Relaxed surfaces of LiSnTe2 (R-3m)

Miller indices refer to the conventional cell with roughly a = 4.3 Å, c = 21.1 Å. A slab's termination, or an adsorbate's site, needn't be the most stable one. Unless it was free, the lattice is the bulk crystal's, which may come from another functional.

A (10-14) slab (5 Li, 5 Sn and 10 Te atoms), relaxed in r2SCAN:
20
Lattice="4.2489 0 0 0 8.6163 0 0 0 26.4392" pbc="T T F"
Te 0 8.614 7.052
Te 0 4.408 7.156
Sn 2.124 2.099 7.349
Li 2.124 6.489 7.281
Li 0 8.614 9.917
Sn 0 4.357 10.156
Te 2.124 6.522 10.184
Te 2.124 2.127 10.254
Li 2.124 2.095 13.22
Sn 2.124 6.403 13.22
Te 0 8.594 13.174
Te 0 4.212 13.265
Te 2.124 2.063 16.185
Te 2.124 6.284 16.255
Sn 0 8.45 16.283
Li 0 4.193 16.523
Sn 2.124 2.091 19.09
Li 2.124 6.318 19.158
Te 0 8.398 19.283
Te 0 4.193 19.387

A (10-17) slab (14 Li, 14 Sn and 28 Te atoms), relaxed in r2SCAN:
56
Lattice="8.4978 0 0 -2.1244 11.1304 0 0 0 30.6712" pbc="T T F"
Te 4.274 8.91 7.648
Li 6.376 10.66 7.58
Te -0.015 8.915 7.656
Sn 2.129 6.77 8.548
Sn 6.376 6.991 8.537
Te -0.081 4.749 8.72
Te 4.331 4.757 8.761
Li 2.13 2.943 9.598
Li 6.378 2.886 9.655
Te 0.012 0.882 9.959
Te 4.244 0.856 9.96
Sn 0.023 9.844 10.539
Sn 4.232 9.854 10.533
Te 2.124 7.686 11.308
Te 6.379 7.711 11.312
Li -0.019 5.554 11.489
Li 4.268 5.569 11.542
Te 2.133 3.63 12.391
Te 6.366 3.625 12.427
Sn 4.246 1.496 12.929
Sn 0.003 1.508 13.074
Te 0.012 10.544 13.616
Te 4.24 10.555 13.617
Li 2.13 8.535 14.238
Li 6.368 8.567 14.256
Te -0.011 6.441 14.683
Te 4.26 6.457 14.741
Sn 2.14 4.378 15.318
Sn 6.358 4.36 15.354
Te 4.238 2.281 15.93
Te 0.011 2.298 15.988
Li 2.13 0.171 16.415
Li 6.368 0.203 16.433
Te 2.134 9.314 17.054
Te 6.362 9.325 17.055
Sn -0.003 7.23 17.597
Sn 4.252 7.242 17.742
Te 2.132 5.114 18.244
Te 6.365 5.109 18.281
Li 4.23 3.17 19.129
Li 0.019 3.185 19.182
Te 2.119 1.028 19.36
Te 6.374 1.053 19.363
Sn 2.141 10.015 20.139
Sn 6.35 10.025 20.132
Te -0.012 7.857 20.712
Te 4.254 7.883 20.711
Li 2.12 5.853 21.016
Li 6.368 5.796 21.074
Te 4.166 3.982 21.91
Te 0.081 3.99 21.951
Sn 2.121 1.748 22.134
Sn 6.369 1.968 22.123
Te 2.1 10.959 23.023
Te 6.389 10.954 23.015
Li -0.003 9.209 23.091

A (0001) slab (4 Li, 4 Sn and 8 Te atoms), relaxed in r2SCAN:
16
Lattice="4.2489 0 0 0 7.3593 0 0 0 28.446" pbc="T T F"
Li 0 0.012 7.829
Te 0 2.521 8.849
Te 2.124 6.102 8.862
Sn 2.124 1.251 10.53
Sn 0 4.912 10.85
Te 0 0.083 12.479
Te 2.124 3.628 12.56
Li 2.124 6.169 14.135
Li 0 2.417 14.311
Te 0 4.957 15.886
Te 2.124 1.143 15.967
Sn 2.124 3.674 17.596
Sn 0 7.335 17.916
Te 0 2.484 19.584
Te 2.124 6.065 19.597
Li 2.124 1.215 20.617

A (1 0 -1 10) slab (7 Li, 7 Sn and 14 Te atoms), relaxed in r2SCAN with the first 12 atoms held:
28
Lattice="4.2489 0 0 0 14.1638 0 0 0 28.1263" pbc="T T F"
Li 0 0 11.786
Sn 2.124 7.082 11.786
Te 2.124 12.242 12.66
Te 0 5.108 12.751
Li 2.124 3.187 13.626
Sn 0 10.268 13.626
Te 0 1.265 14.5
Te 2.124 8.294 14.591
Li 0 6.373 15.466
Sn 2.124 13.455 15.466
Te 2.124 4.452 16.341
Te 0 11.481 16.431
Te 0 2.606 7.303
Sn 2.124 0.77 8.41
Te 2.124 5.842 9.04
Te 0 12.9 9.059
Sn 0 4.007 9.886
Li 2.124 11.051 10.048
Te 0 9.029 10.842
Te 2.124 2.026 10.983
Li 2.124 9.548 17.113
Sn 0 2.511 17.425
Te 0 7.859 18.165
Te 2.124 0.42 18.581
Li 0 12.993 18.67
Sn 2.124 5.882 18.862
Te 0 4.007 20.226
Li 2.124 2.369 20.431
